Relaxed structures from a DFT study of these cases:
- (benzene)(1,3-cyclohexadiene)ruthenium adsorbed on a full inhibitor layer of acetic acid (bound by AcOH → C2H3O2* + ½ H2; 7.6 per nm²) on bare Ru(0001)
- the reaction [C2H3O2]* + Ru(C6H6)(chd) → [C2H3O2]Ru(C6H6)* + chd (Ru(C6H6)(chd) = (benzene)(1,3-cyclohexadiene)ruthenium) at a full inhibitor layer of acetic acid (bound by AcOH → C2H3O2* + ½ H2; 7.6 per nm²) on bare Ru(0001)
- the reaction Ru(C6H6)(chd) → Ru(chd)* + C6H6* (Ru(C6H6)(chd) = (benzene)(1,3-cyclohexadiene)ruthenium) at a full inhibitor layer of acetic acid (bound by AcOH → C2H3O2* + ½ H2; 7.6 per nm²) on bare Ru(0001)
- the reaction Ru(C6H6)(chd) → C12H13Ru* + H* (by C-H scission; Ru(C6H6)(chd) = (benzene)(1,3-cyclohexadiene)ruthenium) at a full inhibitor layer of acetic acid (bound by AcOH → C2H3O2* + ½ H2; 7.6 per nm²) on bare Ru(0001)
- (benzene)(1,3-cyclohexadiene)ruthenium adsorbed on a full inhibitor layer of acetic acid (bound by AcOH → C2H3O2* + ½ H2; 7.6 per nm²), less one molecule per cell, on bare Ru(0001)
- the reaction Ru(C6H6)(chd) → C12H13Ru* + H* (by C-H scission; Ru(C6H6)(chd) = (benzene)(1,3-cyclohexadiene)ruthenium) at a full inhibitor layer of acetic acid (bound by AcOH → C2H3O2* + ½ H2; 7.6 per nm²), less one molecule per cell, on bare Ru(0001)
- the reaction [C2H3O2]* + Ru(C6H6)(chd) → [C2H3O2]Ru(C6H6)* + chd (Ru(C6H6)(chd) = (benzene)(1,3-cyclohexadiene)ruthenium) at a full inhibitor layer of acetic acid (bound by AcOH → C2H3O2* + ½ H2; 7.6 per nm²), less one molecule per cell, on bare Ru(0001)
- the reaction Ru(C6H6)(chd) → Ru(chd)* + C6H6* (Ru(C6H6)(chd) = (benzene)(1,3-cyclohexadiene)ruthenium) at a full inhibitor layer of acetic acid (bound by AcOH → C2H3O2* + ½ H2; 7.6 per nm²), less one molecule per cell, on bare Ru(0001)

They can include metastable forms and reference structures, such as a clean host or a free molecule. Learned potentials proposed many of the starting structures, and made any amorphous part.

A slab (C34H47O22Ru101), relaxed in r2SCAN+rVV10 with the first 50 atoms held:
204
Lattice="13.485 0 0 -6.7425 11.6784 0 0 0 30" pbc="T T F"
Ru 0 1.557 6
Ru 2.697 1.557 6
Ru 5.394 1.557 6
Ru 8.091 1.557 6
Ru 10.788 1.557 6
Ru -1.349 3.893 6
Ru 1.348 3.893 6
Ru 4.045 3.893 6
Ru 6.742 3.893 6
Ru 9.439 3.893 6
Ru -2.697 6.229 6
Ru 0 6.229 6
Ru 2.697 6.229 6
Ru 5.394 6.229 6
Ru 8.091 6.229 6
Ru -4.046 8.564 6
Ru -1.349 8.564 6
Ru 1.348 8.564 6
Ru 4.045 8.564 6
Ru 6.742 8.564 6
Ru -5.394 10.9 6
Ru -2.697 10.9 6
Ru 0 10.9 6
Ru 2.697 10.9 6
Ru 5.394 10.9 6
Ru 1.348 0.779 8.126
Ru 4.045 0.779 8.126
Ru 6.742 0.779 8.126
Ru 9.439 0.779 8.126
Ru 12.136 0.779 8.126
Ru 0 3.114 8.126
Ru 2.697 3.114 8.126
Ru 5.394 3.114 8.126
Ru 8.091 3.114 8.126
Ru 10.788 3.114 8.126
Ru -1.349 5.45 8.126
Ru 1.348 5.45 8.126
Ru 4.045 5.45 8.126
Ru 6.742 5.45 8.126
Ru 9.439 5.45 8.126
Ru -2.697 7.786 8.126
Ru 0 7.786 8.126
Ru 2.697 7.786 8.126
Ru 5.394 7.786 8.126
Ru 8.091 7.786 8.126
Ru -4.046 10.121 8.126
Ru -1.349 10.121 8.126
Ru 1.348 10.121 8.126
Ru 4.045 10.121 8.126
Ru 6.742 10.121 8.126
Ru 0.003 1.562 10.248
Ru 8.092 1.553 10.246
Ru 4.047 3.891 10.244
Ru 6.746 3.896 10.25
Ru 2.688 6.225 10.24
Ru 4.048 8.567 10.247
Ru 6.754 8.557 10.24
Ru 2.7 1.554 10.257
Ru 5.395 1.555 10.251
Ru 10.795 1.559 10.257
Ru -1.346 3.895 10.255
Ru 1.349 3.895 10.252
Ru 9.443 3.885 10.252
Ru -2.706 6.23 10.267
Ru -0.006 6.231 10.252
Ru 5.393 6.229 10.25
Ru 8.095 6.23 10.263
Ru -4.045 8.556 10.264
Ru -1.348 8.566 10.252
Ru 1.349 8.566 10.251
Ru -5.394 10.894 10.258
Ru -2.702 10.898 10.261
Ru -0.006 10.896 10.252
Ru 2.695 10.902 10.255
Ru 5.393 10.906 10.25
Ru 1.348 0.749 12.285
Ru 4.072 0.797 12.301
Ru 6.769 0.755 12.278
Ru 9.483 0.793 12.3
Ru 12.14 0.773 12.289
Ru 0.036 3.111 12.294
Ru 2.68 3.124 12.288
Ru 5.39 3.094 12.279
Ru 8.089 3.102 12.278
Ru 10.829 3.135 12.3
Ru -1.358 5.437 12.293
Ru 9.392 5.373 12.339
Ru 1.338 5.479 12.288
Ru 4.04 5.452 12.269
Ru 6.689 5.458 12.301
Ru -2.645 7.825 12.337
Ru 0.027 7.772 12.294
Ru 2.729 7.801 12.272
Ru 5.407 7.787 12.255
Ru -4.071 10.147 12.313
Ru -1.367 10.109 12.296
Ru 1.329 10.143 12.297
Ru 4.032 10.105 12.284
Ru 6.735 10.107 12.271
Ru 8.009 7.828 12.379
H 9.397 7.02 13.097
H 5.872 9.464 14.065
O 1.36 0.552 14.345
O 6.931 0.624 14.319
O 12.01 0.71 14.346
O 5.319 2.933 14.331
O 8.082 3.134 14.334
O 4.155 5.517 14.319
O 1.298 5.67 14.349
O 2.931 7.939 14.337
O 9.769 0.866 14.372
O 4.227 0.975 14.382
O 0.267 3.085 14.358
O 2.507 3.145 14.352
O 11.05 3.297 14.385
O 9.156 5.091 14.404
O -1.46 5.313 14.355
O 6.398 5.503 14.378
O 0.207 7.628 14.363
O -2.462 7.997 14.392
C 7.57 8.127 14.398
O -1.433 9.984 14.361
O 3.902 9.953 14.376
O 1.247 10.333 14.384
O -4.153 10.364 14.394
C 6.558 8.99 14.79
C 10.9 0.834 14.931
C 4.827 1.939 14.928
C 1.389 3.095 14.931
C 8.539 4.132 14.944
C -1.947 4.315 14.947
C 5.259 5.536 14.918
C 0.776 6.658 14.931
C 3.348 8.968 14.931
C -4.73 11.333 14.949
C 0.767 11.364 14.928
C -1.927 8.987 14.954
H 9.152 6.918 15.257
C 8.359 7.61 15.475
C 6.335 9.398 16.139
H 5.73 10.285 16.28
C 10.951 0.948 16.429
C 4.99 1.938 16.422
C 1.39 3.08 16.432
C 8.327 4.152 16.43
C -1.942 4.372 16.448
C 5.195 5.655 16.41
C 0.819 6.654 16.433
C 3.199 8.964 16.415
C -4.649 11.47 16.439
C 0.855 11.518 16.419
C -1.855 8.986 16.452
H 7.767 0.89 16.649
H 7.258 4.082 16.61
H 2.814 0.577 16.657
H 11.863 1.466 16.718
H 6.002 2.262 16.657
H 4.2 5.976 16.708
H 2.146 8.894 16.671
H 1.126 0.093 16.837
H 4.814 0.951 16.841
H 10.073 1.468 16.804
H 0.542 2.51 16.804
H 2.313 2.658 16.812
H 1.317 4.109 16.786
H -0.932 4.172 16.8
H -2.232 5.373 16.769
H 0.067 5.959 16.802
H 1.8 6.323 16.774
H 6.026 6.313 16.758
H 0.59 7.635 16.835
H 3.62 8.005 16.819
C 8.2 8.011 16.774
H -0.819 9.138 16.751
H -2.44 9.819 16.84
H 1.652 10.914 16.836
H 4.295 2.654 16.863
H 8.79 3.273 16.879
H 10.88 3.631 16.879
H 5.384 4.694 16.887
H 8.715 5.061 16.884
H -2.23 8.049 16.857
H 3.636 9.836 16.886
H -4.328 10.543 16.898
H -0.094 11.22 16.865
H 4.23 11.632 16.876
C 7.209 8.961 17.167
H 8.884 7.634 17.532
Ru 5.339 7.981 17.781
H 7.391 9.581 18.035
H 6.906 6.139 19.163
H 4.528 10.235 19.243
C 6.339 7.047 19.369
C 5.048 9.288 19.398
H 4.397 5.929 19.513
C 4.911 6.884 19.519
C 4.207 8.12 19.52
H 3.122 8.151 19.487
H 8.058 8.235 19.823
H 6.891 10.221 20.008
C 7.062 8.059 20.239
C 6.266 9.374 20.304
H 7.223 7.646 21.243
H 5.943 9.587 21.33

A slab (C22H33O22Ru100), relaxed in r2SCAN+rVV10 with the first 50 atoms held:
177
Lattice="13.485 0 0 -6.7425 11.6784 0 0 0 25" pbc="T T F"
Ru 0 1.557 6
Ru 2.697 1.557 6
Ru 5.394 1.557 6
Ru 8.091 1.557 6
Ru 10.788 1.557 6
Ru -1.349 3.893 6
Ru 1.348 3.893 6
Ru 4.045 3.893 6
Ru 6.742 3.893 6
Ru 9.439 3.893 6
Ru -2.697 6.229 6
Ru 0 6.229 6
Ru 2.697 6.229 6
Ru 5.394 6.229 6
Ru 8.091 6.229 6
Ru -4.046 8.564 6
Ru -1.349 8.564 6
Ru 1.348 8.564 6
Ru 4.045 8.564 6
Ru 6.742 8.564 6
Ru -5.394 10.9 6
Ru -2.697 10.9 6
Ru 0 10.9 6
Ru 2.697 10.9 6
Ru 5.394 10.9 6
Ru 1.348 0.779 8.126
Ru 4.045 0.779 8.126
Ru 6.742 0.779 8.126
Ru 9.439 0.779 8.126
Ru 12.136 0.779 8.126
Ru 0 3.114 8.126
Ru 2.697 3.114 8.126
Ru 5.394 3.114 8.126
Ru 8.091 3.114 8.126
Ru 10.788 3.114 8.126
Ru -1.349 5.45 8.126
Ru 1.348 5.45 8.126
Ru 4.045 5.45 8.126
Ru 6.742 5.45 8.126
Ru 9.439 5.45 8.126
Ru -2.697 7.786 8.126
Ru 0 7.786 8.126
Ru 2.697 7.786 8.126
Ru 5.394 7.786 8.126
Ru 8.091 7.786 8.126
Ru -4.046 10.121 8.126
Ru -1.349 10.121 8.126
Ru 1.348 10.121 8.126
Ru 4.045 10.121 8.126
Ru 6.742 10.121 8.126
Ru 0.004 1.562 10.249
Ru -2.704 6.228 10.25
Ru 2.69 6.225 10.25
Ru 5.388 6.226 10.247
Ru -4.045 8.557 10.247
Ru 4.048 8.565 10.243
Ru 6.746 8.562 10.243
Ru -5.394 10.899 10.244
Ru 5.396 10.907 10.242
Ru 2.702 1.553 10.259
Ru 5.399 1.553 10.262
Ru 8.089 1.556 10.259
Ru 10.791 1.561 10.261
Ru -1.349 3.892 10.258
Ru 1.351 3.898 10.256
Ru 4.052 3.89 10.253
Ru 6.747 3.895 10.262
Ru 9.439 3.889 10.268
Ru -0.002 6.23 10.254
Ru 8.088 6.227 10.255
Ru -1.35 8.566 10.258
Ru 1.352 8.567 10.254
Ru -2.699 10.895 10.261
Ru -0.004 10.898 10.263
Ru 2.698 10.902 10.258
Ru 5.428 7.802 12.245
Ru 6.729 10.089 12.25
Ru 1.35 0.738 12.29
Ru 6.772 0.748 12.306
Ru 4.065 0.783 12.306
Ru 9.483 0.79 12.306
Ru 12.14 0.776 12.289
Ru 0.036 3.11 12.295
Ru 2.677 3.121 12.291
Ru 5.393 3.083 12.301
Ru 8.096 3.125 12.305
Ru 10.818 3.142 12.311
Ru -1.371 5.446 12.282
Ru 4.047 5.449 12.284
Ru 1.338 5.481 12.302
Ru 6.689 5.489 12.312
Ru 9.394 5.453 12.309
Ru -2.704 7.79 12.295
Ru 0.025 7.775 12.29
Ru 2.74 7.806 12.289
Ru 8.065 7.796 12.271
Ru -4.096 10.114 12.292
Ru -1.378 10.092 12.31
Ru 1.342 10.133 12.3
Ru 4.075 10.093 12.288
O 12.004 0.741 14.348
O -1.45 5.331 14.335
O 4.149 5.471 14.341
O 0.168 7.642 14.344
O 1.319 0.472 14.364
O 6.929 0.551 14.363
O 9.758 0.824 14.371
O 4.178 0.928 14.38
O 5.307 2.873 14.36
O 0.252 3.067 14.359
O 2.49 3.119 14.354
O 8.133 3.322 14.354
O 11.009 3.341 14.403
O 9.128 5.343 14.384
O 1.294 5.702 14.374
O 6.382 5.651 14.41
O -2.668 7.938 14.351
O 3.008 7.95 14.374
O -1.548 9.888 14.374
O 4.186 9.854 14.37
O -4.411 10.153 14.371
O 1.283 10.273 14.375
C 10.888 0.799 14.933
C 4.765 1.893 14.941
C 1.374 3.039 14.932
C -1.91 4.331 14.943
C 8.558 4.356 14.937
C 0.776 6.706 14.931
C -2.132 8.919 14.936
C 3.642 8.873 14.948
C -4.99 11.119 14.942
C 0.736 11.255 14.945
C 5.244 5.546 14.953
C 10.901 0.816 16.434
C 4.841 1.893 16.441
C 1.395 2.904 16.427
C -1.769 4.372 16.437
C 8.4 4.374 16.43
C 0.87 6.823 16.425
C 3.811 8.793 16.441
C -2.183 8.938 16.436
C -5.213 11.011 16.425
C 0.71 11.275 16.445
C 5.181 5.535 16.455
H 5.881 2.021 16.739
H 2.137 2.16 16.707
H 7.486 3.85 16.696
H -0.725 4.557 16.677
H 1.148 7.845 16.679
H 4.821 9.101 16.711
H -5.192 9.968 16.733
H -6.163 11.476 16.685
H 7.847 0.548 16.802
H 11.877 1.129 16.798
H 10.119 1.478 16.803
H 0.418 2.61 16.802
H 4.268 2.737 16.827
H 5.565 4.582 16.813
H -2.355 5.208 16.822
H 8.388 5.395 16.806
H 4.151 5.647 16.784
H 1.602 6.123 16.825
H 3.61 7.788 16.799
H -2.849 8.16 16.804
H -1.177 8.778 16.825
H -2.522 9.918 16.772
H -0.326 11.19 16.774
H 3.953 11.487 16.798
H 4.45 0.964 16.852
H 11.396 3.442 16.9
H 9.233 3.837 16.881
H 1.69 3.858 16.869
H 5.81 6.323 16.87
H -0.109 6.624 16.864
H 3.112 9.478 16.921
H 1.285 10.449 16.857
H -4.417 11.545 16.949

A slab (C28H39O22Ru101), relaxed in r2SCAN+rVV10 with the first 50 atoms held:
190
Lattice="13.485 0 0 -6.7425 11.6784 0 0 0 30" pbc="T T F"
Ru 0 1.557 6
Ru 2.697 1.557 6
Ru 5.394 1.557 6
Ru 8.091 1.557 6
Ru 10.788 1.557 6
Ru -1.349 3.893 6
Ru 1.348 3.893 6
Ru 4.045 3.893 6
Ru 6.742 3.893 6
Ru 9.439 3.893 6
Ru -2.697 6.229 6
Ru 0 6.229 6
Ru 2.697 6.229 6
Ru 5.394 6.229 6
Ru 8.091 6.229 6
Ru -4.046 8.564 6
Ru -1.349 8.564 6
Ru 1.348 8.564 6
Ru 4.045 8.564 6
Ru 6.742 8.564 6
Ru -5.394 10.9 6
Ru -2.697 10.9 6
Ru 0 10.9 6
Ru 2.697 10.9 6
Ru 5.394 10.9 6
Ru 1.348 0.779 8.126
Ru 4.045 0.779 8.126
Ru 6.742 0.779 8.126
Ru 9.439 0.779 8.126
Ru 12.136 0.779 8.126
Ru 0 3.114 8.126
Ru 2.697 3.114 8.126
Ru 5.394 3.114 8.126
Ru 8.091 3.114 8.126
Ru 10.788 3.114 8.126
Ru -1.349 5.45 8.126
Ru 1.348 5.45 8.126
Ru 4.045 5.45 8.126
Ru 6.742 5.45 8.126
Ru 9.439 5.45 8.126
Ru -2.697 7.786 8.126
Ru 0 7.786 8.126
Ru 2.697 7.786 8.126
Ru 5.394 7.786 8.126
Ru 8.091 7.786 8.126
Ru -4.046 10.121 8.126
Ru -1.349 10.121 8.126
Ru 1.348 10.121 8.126
Ru 4.045 10.121 8.126
Ru 6.742 10.121 8.126
Ru 0.004 1.562 10.248
Ru 5.391 6.222 10.248
Ru -4.045 8.556 10.246
Ru 4.048 8.564 10.243
Ru 6.747 8.562 10.243
Ru -5.394 10.899 10.243
Ru 5.396 10.907 10.241
Ru 2.703 1.554 10.259
Ru 5.4 1.551 10.261
Ru 8.092 1.556 10.267
Ru 10.789 1.561 10.262
Ru -1.351 3.892 10.257
Ru 1.351 3.898 10.255
Ru 4.052 3.89 10.254
Ru 6.746 3.896 10.258
Ru 9.438 3.891 10.273
Ru -2.707 6.222 10.256
Ru -0.003 6.231 10.255
Ru 2.692 6.226 10.251
Ru 8.088 6.225 10.253
Ru -1.348 8.566 10.258
Ru 1.352 8.568 10.256
Ru -2.698 10.896 10.26
Ru -0.003 10.901 10.265
Ru 2.698 10.905 10.261
Ru 5.429 7.8 12.243
Ru 6.729 10.09 12.248
Ru 1.351 0.738 12.29
Ru 4.065 0.782 12.305
Ru 6.775 0.755 12.312
Ru 9.486 0.791 12.318
Ru 12.141 0.776 12.285
Ru 0.034 3.111 12.292
Ru 2.674 3.122 12.291
Ru 5.395 3.081 12.298
Ru 8.086 3.109 12.293
Ru 10.808 3.146 12.314
Ru -1.367 5.444 12.286
Ru 1.338 5.482 12.299
Ru 4.049 5.451 12.29
Ru 6.699 5.479 12.312
Ru 9.388 5.454 12.324
Ru -2.697 7.794 12.289
Ru 0.026 7.776 12.293
Ru 2.741 7.806 12.289
Ru 8.065 7.796 12.269
Ru -4.096 10.113 12.29
Ru -1.376 10.094 12.31
Ru 1.342 10.136 12.301
Ru 4.077 10.091 12.289
O 12.027 0.739 14.341
O -1.441 5.335 14.345
O -2.654 7.944 14.338
O 1.321 0.469 14.364
O 6.946 0.571 14.388
O 9.783 0.821 14.409
O 4.164 0.925 14.387
O 5.291 2.87 14.366
H 8.732 2.938 14.358
O 0.24 3.067 14.357
O 2.479 3.118 14.358
O 10.981 3.366 14.407
O 4.162 5.486 14.357
O 6.397 5.643 14.389
O 9.154 5.6 14.409
O 1.3 5.696 14.365
O 0.177 7.637 14.351
O 2.998 7.951 14.372
O 4.186 9.85 14.374
O -1.545 9.897 14.378
O -4.413 10.148 14.368
O 1.276 10.276 14.376
C 10.927 0.796 14.949
C 1.36 3.038 14.932
C 0.784 6.696 14.93
C -2.128 8.922 14.932
C 3.631 8.873 14.949
C -4.996 11.111 14.94
C 4.73 1.895 14.95
C -1.943 4.358 14.955
C 5.264 5.562 14.953
C 0.728 11.249 14.956
H 7.133 3.413 15.071
C 8.217 3.477 15.179
C 8.695 4.898 15.329
H 8.6 2.795 16.02
C 10.99 0.819 16.449
C 4.778 1.93 16.448
C 1.371 2.903 16.427
C 0.88 6.786 16.426
C 3.778 8.798 16.445
C -2.195 8.923 16.432
C -5.233 10.995 16.42
C -1.882 4.416 16.453
O 8.637 5.331 16.537
C 5.256 5.586 16.452
C 0.681 11.235 16.456
H 2.14 2.193 16.72
H 1.063 7.821 16.712
H 4.797 9.069 16.725
H -5.195 9.951 16.726
H -6.196 11.44 16.668
H 7.931 0.445 16.839
H 11.952 1.215 16.771
H 5.819 2.033 16.761
H 0.402 2.565 16.787
H 4.243 2.814 16.798
H -0.84 4.335 16.76
H 5.854 4.748 16.829
H -2.27 5.381 16.783
H 4.237 5.521 16.829
H 1.679 6.146 16.795
H 5.744 6.495 16.806
H 3.534 7.806 16.809
H -2.888 8.157 16.777
H -1.197 8.726 16.827
H -2.51 9.907 16.78
H -0.362 11.275 16.771
H 4.144 11.477 16.82
H 4.343 1.03 16.879
H 10.18 1.424 16.856
H 11.02 3.619 16.91
H 1.612 3.871 16.873
H -0.069 6.474 16.863
H 3.101 9.521 16.903
H 1.144 10.334 16.851
H -4.456 11.545 16.956
Ru 8.17 3.701 17.677
H 6.692 1.322 18.782
H 9.153 1.152 18.947
C 7.263 2.203 19.047
C 8.677 2.106 19.138
H 5.521 3.498 19.185
C 6.601 3.435 19.259
C 9.465 3.239 19.443
H 10.543 3.168 19.515
C 7.381 4.59 19.487
C 8.807 4.491 19.552
H 6.911 5.563 19.556
H 9.391 5.398 19.654

A slab (C28H39O22Ru101, net moment 1.1 μB), relaxed in r2SCAN+rVV10 with the first 50 atoms held:
190
Lattice="13.485 0 0 -6.7425 11.6784 0 0 0 30" pbc="T T F"
Ru 0 1.557 6
Ru 2.697 1.557 6
Ru 5.394 1.557 6
Ru 8.091 1.557 6
Ru 10.788 1.557 6
Ru -1.349 3.893 6
Ru 1.348 3.893 6
Ru 4.045 3.893 6
Ru 6.742 3.893 6
Ru 9.439 3.893 6
Ru -2.697 6.229 6
Ru 0 6.229 6
Ru 2.697 6.229 6
Ru 5.394 6.229 6
Ru 8.091 6.229 6
Ru -4.046 8.564 6
Ru -1.349 8.564 6
Ru 1.348 8.564 6
Ru 4.045 8.564 6
Ru 6.742 8.564 6
Ru -5.394 10.9 6
Ru -2.697 10.9 6
Ru 0 10.9 6
Ru 2.697 10.9 6
Ru 5.394 10.9 6
Ru 1.348 0.779 8.126
Ru 4.045 0.779 8.126
Ru 6.742 0.779 8.126
Ru 9.439 0.779 8.126
Ru 12.136 0.779 8.126
Ru 0 3.114 8.126
Ru 2.697 3.114 8.126
Ru 5.394 3.114 8.126
Ru 8.091 3.114 8.126
Ru 10.788 3.114 8.126
Ru -1.349 5.45 8.126
Ru 1.348 5.45 8.126
Ru 4.045 5.45 8.126
Ru 6.742 5.45 8.126
Ru 9.439 5.45 8.126
Ru -2.697 7.786 8.126
Ru 0 7.786 8.126
Ru 2.697 7.786 8.126
Ru 5.394 7.786 8.126
Ru 8.091 7.786 8.126
Ru -4.046 10.121 8.126
Ru -1.349 10.121 8.126
Ru 1.348 10.121 8.126
Ru 4.045 10.121 8.126
Ru 6.742 10.121 8.126
Ru 0.004 1.562 10.249
Ru 5.39 6.222 10.249
Ru -4.044 8.556 10.246
Ru 4.048 8.564 10.243
Ru 6.747 8.562 10.243
Ru -5.394 10.899 10.243
Ru 5.395 10.907 10.241
Ru 2.703 1.554 10.26
Ru 5.4 1.551 10.262
Ru 8.092 1.556 10.266
Ru 10.789 1.561 10.263
Ru -1.351 3.892 10.258
Ru 1.351 3.898 10.255
Ru 4.052 3.89 10.254
Ru 6.746 3.896 10.257
Ru 9.437 3.891 10.272
Ru -2.707 6.223 10.257
Ru -0.003 6.231 10.256
Ru 2.692 6.225 10.252
Ru 8.087 6.226 10.254
Ru -1.348 8.566 10.258
Ru 1.352 8.568 10.256
Ru -2.698 10.896 10.26
Ru -0.002 10.901 10.265
Ru 2.698 10.905 10.261
Ru 5.43 7.801 12.244
Ru 6.729 10.089 12.248
Ru 1.35 0.738 12.29
Ru 4.065 0.782 12.305
Ru 6.776 0.756 12.312
Ru 9.485 0.793 12.319
Ru 12.141 0.776 12.285
Ru 0.033 3.111 12.293
Ru 2.674 3.123 12.292
Ru 5.396 3.081 12.299
Ru 8.088 3.108 12.29
Ru 10.806 3.146 12.315
Ru -1.367 5.444 12.286
Ru 1.339 5.481 12.3
Ru 4.05 5.451 12.291
Ru 6.7 5.479 12.313
Ru 9.389 5.455 12.321
Ru -2.697 7.794 12.29
Ru 0.026 7.776 12.293
Ru 2.741 7.806 12.289
Ru 8.064 7.797 12.268
Ru -4.096 10.112 12.291
Ru -1.376 10.095 12.31
Ru 1.342 10.135 12.301
Ru 4.077 10.091 12.289
O 12.027 0.738 14.344
O -1.443 5.335 14.348
O -2.654 7.945 14.342
O 1.319 0.468 14.367
O 6.946 0.57 14.393
O 9.782 0.822 14.413
O 4.162 0.926 14.39
O 5.293 2.869 14.371
H 8.74 2.958 14.356
O 0.24 3.067 14.361
O 2.479 3.118 14.361
O 10.98 3.365 14.414
O 4.164 5.487 14.362
O 6.401 5.636 14.399
O 9.152 5.597 14.429
O 1.3 5.696 14.37
O 0.176 7.638 14.352
O 2.997 7.95 14.374
O -1.544 9.899 14.38
O 4.183 9.851 14.378
O -4.409 10.149 14.371
O 1.275 10.274 14.378
C 10.927 0.793 14.949
C 1.36 3.038 14.934
C 0.782 6.698 14.932
C -2.127 8.924 14.934
C -4.995 11.111 14.941
C 4.73 1.894 14.952
H 7.126 3.428 15.035
C -1.936 4.355 14.958
C 5.265 5.555 14.958
C 3.63 8.871 14.951
C 0.725 11.245 14.958
C 8.207 3.48 15.179
C 8.693 4.901 15.343
H 8.525 2.756 16.006
C 1.373 2.898 16.43
C 0.877 6.792 16.429
C 3.781 8.792 16.446
C -2.193 8.928 16.434
C -5.231 10.991 16.422
C 10.989 0.807 16.451
C 4.778 1.926 16.452
C -1.861 4.409 16.457
C 5.255 5.564 16.46
C 0.676 11.227 16.459
O 8.63 5.343 16.556
H 2.113 2.155 16.714
H -0.812 4.397 16.749
H 1.083 7.824 16.708
H 4.796 9.077 16.727
H -5.217 9.944 16.72
H -6.182 11.457 16.677
H 7.964 0.413 16.843
H 11.959 1.178 16.777
H 5.818 2.036 16.762
H 0.394 2.597 16.794
H 4.232 2.803 16.804
H 5.818 4.699 16.824
H -2.305 5.345 16.797
H 4.234 5.526 16.834
H 1.659 6.136 16.805
H 5.773 6.452 16.827
H 3.552 7.793 16.805
H -2.889 8.166 16.781
H -1.196 8.726 16.829
H -2.502 9.914 16.781
H -0.364 11.307 16.776
H 4.116 11.466 16.817
H 4.352 1.02 16.88
H 10.191 1.429 16.857
H 11.104 3.57 16.913
H 1.658 3.853 16.878
H -0.082 6.507 16.865
H 3.091 9.499 16.91
H 1.104 10.307 16.851
H -4.438 11.516 16.959
Ru 8.202 3.71 17.678
H 6.682 1.339 18.787
H 9.144 1.112 18.915
C 8.69 2.072 19.126
C 7.28 2.201 19.053
H 5.58 3.546 19.199
C 6.656 3.449 19.278
C 9.505 3.187 19.424
H 10.582 3.091 19.46
C 7.466 4.584 19.514
C 8.887 4.453 19.572
H 7.017 5.567 19.59
H 9.497 5.341 19.687
